Relaxed crystal structures

Sc2Re (I4/mmm), relaxed in r2SCAN:
{"group": "I4/mmm", "cell": {"a": 3.287, "c": 11.299}, "sites": [["Sc", "4e", 0, 0, 0.3657], ["Re", "2a", 0, 0, 0]]}

Sc2Re (Fd-3m), relaxed in r2SCAN:
{"group": "Fd-3m", "origin": 2, "cell": {"a": 12.423}, "sites": [["Sc", "16c", 0, 0, 0], ["Sc", "48f", 0.4234, 0.125, 0.125], ["Re", "32e", 0.2101, 0.2101, 0.2101]]}

Sc2Re (I4/mcm), relaxed in r2SCAN:
{"group": "I4/mcm", "cell": {"a": 6.817, "c": 5.317}, "sites": [["Sc", "8h", 0.1678, 0.6678, 0], ["Re", "4a", 0, 0, 0.25]]}

Sc2Re (P-3), relaxed in r2SCAN:
{"group": "P-3", "cell": {"a": 5.414, "c": 55.464}, "sites": [["Re", "1a", 0, 0, 0], ["Re", "2c", 0, 0, 0.0756], ["Re", "2c", 0, 0, 0.1502], ["Re", "6g", 0.8275, 0.655, 0.0377], ["Re", "6g", 0.1727, 0.3455, 0.1131], ["Re", "6g", 0.8296, 0.6603, 0.1884], ["Sc", "2d", "1/3", "2/3", 0.0093], ["Sc", "2d", "1/3", "2/3", 0.0658], ["Sc", "2d", "2/3", "1/3", 0.0846], ["Sc", "2d", "2/3", "1/3", 0.1413], ["Sc", "2d", "1/3", "2/3", 0.16], ["Sc", "2d", "1/3", "2/3", 0.2155], ["Sc", "2c", 0, 0, 0.2315], ["Sc", "2d", "2/3", "1/3", 0.2318], ["Sc", "6g", 0.3333, -0.0098, 0.2795], ["Sc", "2c", 0, 0, 0.3277], ["Sc", "2d", "1/3", "2/3", 0.328], ["Sc", "2d", "2/3", "1/3", 0.3277], ["Sc", "6g", 0.3333, 0.0002, 0.377], ["Sc", "2c", 0, 0, 0.4261], ["Sc", "2d", "1/3", "2/3", 0.426], ["Sc", "2d", "2/3", "1/3", 0.426], ["Sc", "6g", 0.3333, 0, 0.4755]]}

Sc2Re (Cmcm), relaxed in r2SCAN:
{"group": "Cmcm", "cell": {"a": 3.292, "b": 14.418, "c": 5.016}, "sites": [["Re", "4c", 0, 0.0719, 0.25], ["Sc", "4c", 0, 0.4265, 0.25], ["Sc", "4c", 0, 0.7158, 0.25]]}

Zr2Re (Cmcm), no spin, relaxed in r2SCAN:
{"group": "Cmcm", "cell": {"a": 3.349, "b": 14.573, "c": 4.856}, "sites": [["Re", "4c", 0, 0.0789, 0.25], ["Zr", "4c", 0, 0.4245, 0.25], ["Zr", "4c", 0, 0.7263, 0.25]]}

Sc2Re (P-3m1), relaxed in r2SCAN:
{"group": "P-3m1", "cell": {"a": 5.246, "c": 60.961}, "sites": [["Re", "1a", 0, 0, 0], ["Re", "2c", 0, 0, 0.0707], ["Re", "2c", 0, 0, 0.1406], ["Re", "6i", 0.8286, 0.1714, 0.0353], ["Re", "6i", 0.1718, 0.8282, 0.1058], ["Re", "6i", 0.8312, 0.1688, 0.1767], ["Sc", "2d", "1/3", "2/3", 0.0087], ["Sc", "2d", "1/3", "2/3", 0.0616], ["Sc", "2d", "2/3", "1/3", 0.0791], ["Sc", "2d", "2/3", "1/3", 0.1322], ["Sc", "2d", "1/3", "2/3", 0.1494], ["Sc", "2d", "1/3", "2/3", 0.1991], ["Sc", "2d", "1/3", "2/3", 0.2491], ["Sc", "2d", "1/3", "2/3", 0.2999], ["Sc", "2d", "1/3", "2/3", 0.3522], ["Sc", "2d", "1/3", "2/3", 0.4047], ["Sc", "2d", "1/3", "2/3", 0.4576], ["Sc", "2c", 0, 0, 0.2191], ["Sc", "2c", 0, 0, 0.2734], ["Sc", "2c", 0, 0, 0.3256], ["Sc", "2c", 0, 0, 0.3771], ["Sc", "2c", 0, 0, 0.4278], ["Sc", "2c", 0, 0, 0.4766], ["Sc", "2d", "2/3", "1/3", 0.219], ["Sc", "2d", "2/3", "1/3", 0.2737], ["Sc", "2d", "2/3", "1/3", 0.3267], ["Sc", "2d", "2/3", "1/3", 0.3796], ["Sc", "2d", "2/3", "1/3", 0.4336], ["Sc", "2d", "2/3", "1/3", 0.4884]]}

Sc2Re (R-3m), relaxed in r2SCAN:
{"group": "R-3m", "cell": {"a": 5.327, "c": 22.413}, "sites": [["Re", "9e", 0.5, 0, 0], ["Sc", "6c", 0, 0, 0.0657], ["Sc", "6c", 0, 0, 0.2124], ["Sc", "6c", 0, 0, 0.4375]]}

Sc2Re (R-3m), relaxed in r2SCAN:
{"group": "R-3m", "cell": {"a": 5.261, "c": 101.009}, "sites": [["Re", "3a", 0, 0, 0], ["Re", "18h", 0.831, 0.169, 0.0215], ["Re", "18h", 0.8333, 0.1667, 0.1079], ["Sc", "6c", 0, 0, 0.3383], ["Sc", "6c", 0, 0, 0.3683], ["Sc", "6c", 0, 0, 0.398], ["Sc", "6c", 0, 0, 0.4272], ["Sc", "6c", 0, 0, 0.4554], ["Sc", "6c", 0, 0, 0.4853], ["Sc", "6c", 0, 0, 0.0469], ["Sc", "6c", 0, 0, 0.0818], ["Sc", "6c", 0, 0, 0.1338], ["Sc", "6c", 0, 0, 0.1667], ["Sc", "6c", 0, 0, 0.1995], ["Sc", "6c", 0, 0, 0.2515], ["Sc", "6c", 0, 0, 0.2863]]}

Sc2Re (Pm), relaxed in r2SCAN:
{"group": "Pm", "cell": {"a": 8.655, "b": 5.28, "c": 31.485, "beta": 89.37}, "sites": [["Re", "1a", 0, 0, 0], ["Re", "1a", 0.4952, 0, 0], ["Re", "2c", 0.2467, 0.2575, 0.0252], ["Re", "2c", 0.7484, 0.2575, 0.9758], ["Re", "1a", 0.7453, 0, 0.0489], ["Re", "1a", 0.2499, 0, 0.9506], ["Re", "1b", 0.2428, 0.5, 0.0954], ["Re", "1b", 0.7514, 0.5, 0.9053], ["Re", "2c", 0.7411, 0.243, 0.1189], ["Re", "2c", 0.2535, 0.2437, 0.8795], ["Re", "1b", 0.9896, 0.5, 0.1445], ["Re", "1b", 0.4905, 0.5, 0.1441], ["Re", "1b", 0.0073, 0.5, 0.8564], ["Re", "1b", 0.5009, 0.5, 0.8562], ["Re", "2c", 0.2349, 0.2334, 0.1685], ["Re", "2c", 0.7563, 0.2416, 0.8322], ["Re", "1b", 0.7329, 0.5, 0.1937], ["Sc", "1b", 0.5571, 0.5, 0.0485], ["Sc", "1b", 0.9338, 0.5, 0.0484], ["Sc", "1b", 0.4381, 0.5, 0.9523], ["Sc", "1b", 0.061, 0.5, 0.9525], ["Sc", "1a", 0.0546, 0, 0.0957], ["Sc", "1a", 0.433, 0, 0.0963], ["Sc", "1a", 0.939, 0, 0.9058], ["Sc", "1a", 0.5635, 0, 0.9052], ["Sc", "1a", 0.5553, 0, 0.1924], ["Sc", "1a", 0.9213, 0, 0.1877], ["Sc", "1a", 0.4563, 0, 0.811], ["Sc", "1a", 0.0532, 0, 0.8146], ["Sc", "1a", 0.2257, 0, 0.2536], ["Sc", "1a", 0.8694, 0, 0.2886], ["Sc", "1a", 0.5036, 0, 0.3216], ["Sc", "1a", 0.1435, 0, 0.3598], ["Sc", "1a", 0.7842, 0, 0.3912], ["Sc", "1a", 0.4266, 0, 0.4256], ["Sc", "1a", 0.065, 0, 0.4617], ["Sc", "1a", 0.7061, 0, 0.4955], ["Sc", "1a", 0.3481, 0, 0.5287], ["Sc", "1a", 0.9852, 0, 0.5637], ["Sc", "1a", 0.6315, 0, 0.5984], ["Sc", "1a", 0.2655, 0, 0.6287], ["Sc", "1a", 0.9113, 0, 0.6673], ["Sc", "1a", 0.5213, 0, 0.6953], ["Sc", "1a", 0.192, 0, 0.728], ["Sc", "1a", 0.7726, 0, 0.7554], ["Sc", "1b", 0.4074, 0.5, 0.23], ["Sc", "1b", 0.0281, 0.5, 0.2371], ["Sc", "1b", 0.6763, 0.5, 0.2794], ["Sc", "1b", 0.2808, 0.5, 0.3193], ["Sc", "1b", 0.9333, 0.5, 0.3477], ["Sc", "1b", 0.5709, 0.5, 0.3806], ["Sc", "1b", 0.2094, 0.5, 0.4174], ["Sc", "1b", 0.8496, 0.5, 0.4499], ["Sc", "1b", 0.492, 0.5, 0.4841], ["Sc", "1b", 0.1308, 0.5, 0.5198], ["Sc", "1b", 0.7716, 0.5, 0.5534], ["Sc", "1b", 0.4137, 0.5, 0.5876], ["Sc", "1b", 0.0484, 0.5, 0.6213], ["Sc", "1b", 0.6907, 0.5, 0.6601], ["Sc", "1b", 0.3111, 0.5, 0.6887], ["Sc", "1b", 0.943, 0.5, 0.7535], ["Sc", "1b", 0.5817, 0.5, 0.7621], ["Sc", "1b", 0.2551, 0.5, 0.7968]]}

Sc2Re (Pm), relaxed in r2SCAN:
{"group": "Pm", "cell": {"a": 9.016, "b": 5.3, "c": 29.124, "beta": 87.47}, "sites": [["Re", "1a", 0.162, 0, 0], ["Re", "1b", 0.6621, 0.5, 0.0002], ["Re", "2c", 0.4204, 0.2579, 0.0003], ["Re", "2c", 0.9201, 0.2421, -0.0002], ["Re", "1a", 0.3247, 0, 0.0728], ["Re", "1b", 0.8244, 0.5, 0.0724], ["Re", "1a", 0.3451, 0, 0.928], ["Re", "1b", 0.8454, 0.5, 0.9274], ["Re", "1a", 0.4831, 0, 0.1496], ["Re", "1b", -0.0185, 0.5, 0.1471], ["Re", "2c", 0.2311, 0.2502, 0.1479], ["Re", "2c", 0.7296, 0.2469, 0.1487], ["Re", "1a", 0.5272, 0, 0.8532], ["Re", "1b", 1.0249, 0.5, 0.8506], ["Re", "2c", 0.2709, 0.2562, 0.8524], ["Re", "2c", 0.773, 0.2466, 0.8515], ["Sc", "1a", 0.6595, 0, 0.0559], ["Sc", "1b", 0.16, 0.5, 0.055], ["Sc", "1a", 0.6759, 0, 0.9447], ["Sc", "1b", 0.1754, 0.5, 0.9441], ["Sc", "1a", -0.0115, 0, 0.0914], ["Sc", "1b", 0.4892, 0.5, 0.0922], ["Sc", "1a", 1.0146, 0, 0.9079], ["Sc", "1b", 0.516, 0.5, 0.9087], ["Sc", "1a", -0.025, 0, 0.1964], ["Sc", "1a", 0.6393, 0, 0.2359], ["Sc", "1a", 0.2969, 0, 0.2459], ["Sc", "1a", 0.9347, 0, 0.3062], ["Sc", "1a", 0.5839, 0, 0.35], ["Sc", "1a", 0.2339, 0, 0.3792], ["Sc", "1a", 0.8689, 0, 0.4186], ["Sc", "1a", 0.5081, 0, 0.4591], ["Sc", "1a", 0.1505, 0, 0.4905], ["Sc", "1a", 0.788, 0, 0.5305], ["Sc", "1a", 0.4289, 0, 0.5686], ["Sc", "1a", 0.0725, 0, 0.5978], ["Sc", "1a", 0.7143, 0, 0.6425], ["Sc", "1a", 0.3529, 0, 0.674], ["Sc", "1a", 0.0165, 0, 0.7012], ["Sc", "1a", 0.7004, 0, 0.761], ["Sc", "1a", 0.3698, 0, 0.7724], ["Sc", "1a", 1.0322, 0, 0.8032], ["Sc", "1b", 0.5299, 0.5, 0.804], ["Sc", "1b", 0.8646, 0.5, 0.7638], ["Sc", "1b", 0.2068, 0.5, 0.7553], ["Sc", "1b", 0.5675, 0.5, 0.6942], ["Sc", "1b", 0.9184, 0.5, 0.6499], ["Sc", "1b", 0.2684, 0.5, 0.6207], ["Sc", "1b", 0.633, 0.5, 0.5817], ["Sc", "1b", -0.0058, 0.5, 0.5409], ["Sc", "1b", 0.3518, 0.5, 0.5095], ["Sc", "1b", 0.7141, 0.5, 0.4697], ["Sc", "1b", 0.0733, 0.5, 0.4312], ["Sc", "1b", 0.4297, 0.5, 0.4022], ["Sc", "1b", 0.7879, 0.5, 0.3578], ["Sc", "1b", 0.1498, 0.5, 0.3257], ["Sc", "1b", 0.4874, 0.5, 0.2991], ["Sc", "1b", 0.8044, 0.5, 0.2398], ["Sc", "1b", 0.1353, 0.5, 0.2277], ["Sc", "1b", 0.4736, 0.5, 0.197]]}

Sc2Re (Pm), relaxed in r2SCAN:
{"group": "Pm", "cell": {"a": 8.969, "b": 5.277, "c": 32.146, "beta": 88.55}, "sites": [["Re", "1a", 0.162, 0, 0], ["Re", "1b", 0.6606, 0.5, 0.0007], ["Re", "2c", 0.4187, 0.2567, 0.0006], ["Re", "2c", 0.9192, 0.2423, 0.0001], ["Re", "1a", 0.3276, 0, 0.0666], ["Re", "1b", 0.8289, 0.5, 0.0664], ["Re", "1a", 0.3399, 0, 0.9331], ["Re", "1b", 0.8395, 0.5, 0.9347], ["Re", "1a", 0.4949, 0, 0.1364], ["Re", "1b", 0.9888, 0.5, 0.1336], ["Re", "2c", 0.2404, 0.2491, 0.1341], ["Re", "2c", 0.7394, 0.2473, 0.136], ["Re", "1a", 0.5193, 0, 0.8667], ["Re", "1b", 0.0127, 0.5, 0.8648], ["Re", "2c", 0.2602, 0.2591, 0.8662], ["Re", "2c", 0.7626, 0.2467, 0.8656], ["Re", "1a", 0.3467, 0, 0.7987], ["Re", "1b", 0.1571, 0.5, 0.2031], ["Sc", "1a", 0.6617, 0, 0.0511], ["Sc", "1b", 0.1626, 0.5, 0.0503], ["Sc", "1a", 0.671, 0, 0.9498], ["Sc", "1b", 0.171, 0.5, 0.9494], ["Sc", "1a", 0.9945, 0, 0.0834], ["Sc", "1b", 0.4925, 0.5, 0.0844], ["Sc", "1a", 0.0093, 0, 0.9163], ["Sc", "1b", 0.508, 0.5, 0.9175], ["Sc", "1a", 0.9956, 0, 0.179], ["Sc", "1a", 0.6572, 0, 0.2145], ["Sc", "1a", 0.3014, 0, 0.2208], ["Sc", "1a", 0.9648, 0, 0.2763], ["Sc", "1a", 0.6201, 0, 0.3161], ["Sc", "1a", 0.2702, 0, 0.3404], ["Sc", "1a", 0.9068, 0, 0.3774], ["Sc", "1a", 0.5472, 0, 0.4142], ["Sc", "1a", 0.1907, 0, 0.4426], ["Sc", "1a", 0.8312, 0, 0.4786], ["Sc", "1a", 0.4703, 0, 0.5132], ["Sc", "1a", 0.1151, 0, 0.5425], ["Sc", "1a", 0.7523, 0, 0.5778], ["Sc", "1a", 0.3954, 0, 0.6139], ["Sc", "1a", 0.0386, 0, 0.6385], ["Sc", "1a", 0.6879, 0, 0.678], ["Sc", "1a", 0.3319, 0, 0.7149], ["Sc", "1a", 0.9914, 0, 0.7304], ["Sc", "1a", 0.6574, 0, 0.7833], ["Sc", "1a", 0.0282, 0, 0.8206], ["Sc", "1b", 0.5099, 0.5, 0.8219], ["Sc", "1b", 0.8474, 0.5, 0.7863], ["Sc", "1b", 0.2029, 0.5, 0.7797], ["Sc", "1b", 0.5428, 0.5, 0.7245], ["Sc", "1b", 0.8886, 0.5, 0.6849], ["Sc", "1b", 0.2384, 0.5, 0.6604], ["Sc", "1b", 0.6019, 0.5, 0.6235], ["Sc", "1b", 0.9616, 0.5, 0.5867], ["Sc", "1b", 0.3182, 0.5, 0.5584], ["Sc", "1b", 0.6776, 0.5, 0.5224], ["Sc", "1b", 0.0386, 0.5, 0.4877], ["Sc", "1b", 0.3937, 0.5, 0.4584], ["Sc", "1b", 0.7564, 0.5, 0.4231], ["Sc", "1b", 0.1133, 0.5, 0.387], ["Sc", "1b", 0.4701, 0.5, 0.3625], ["Sc", "1b", 0.8205, 0.5, 0.323], ["Sc", "1b", 0.1763, 0.5, 0.2863], ["Sc", "1b", 0.5167, 0.5, 0.2708], ["Sc", "1b", 0.8467, 0.5, 0.218], ["Sc", "1b", 0.4752, 0.5, 0.1805]]}

Sc2Re (C2/m), relaxed in r2SCAN:
{"group": "C2/m", "cell": {"a": 10.42, "b": 4.753, "c": 28.884, "beta": 93.94}, "sites": [["Sc", "4i", 0.0437, 0, 0.4451], ["Sc", "4i", 0.0623, 0, 0.0953], ["Sc", "4i", 0.0768, 0, 0.6585], ["Sc", "4i", 0.0948, 0, 0.2553], ["Sc", "4i", 0.1483, 0, 0.9909], ["Sc", "4i", 0.2273, 0, 0.3585], ["Sc", "4i", 0.2706, 0, 0.1749], ["Sc", "4i", 0.2667, 0, 0.5773], ["Sc", "4i", 0.3636, 0, 0.0781], ["Sc", "4i", 0.3638, 0, 0.474], ["Sc", "4i", 0.403, 0, 0.2706], ["Sc", "4i", 0.422, 0, 0.8247], ["Re", "4i", 0.1002, 0, 0.8234], ["Re", "4i", 0.2258, 0, 0.7522], ["Re", "4i", 0.2499, 0, 0.8953], ["Re", "4i", 0.3651, 0, 0.6804], ["Re", "4i", 0.4158, 0, 0.9663], ["Re", "4i", 0.495, 0, 0.387]]}
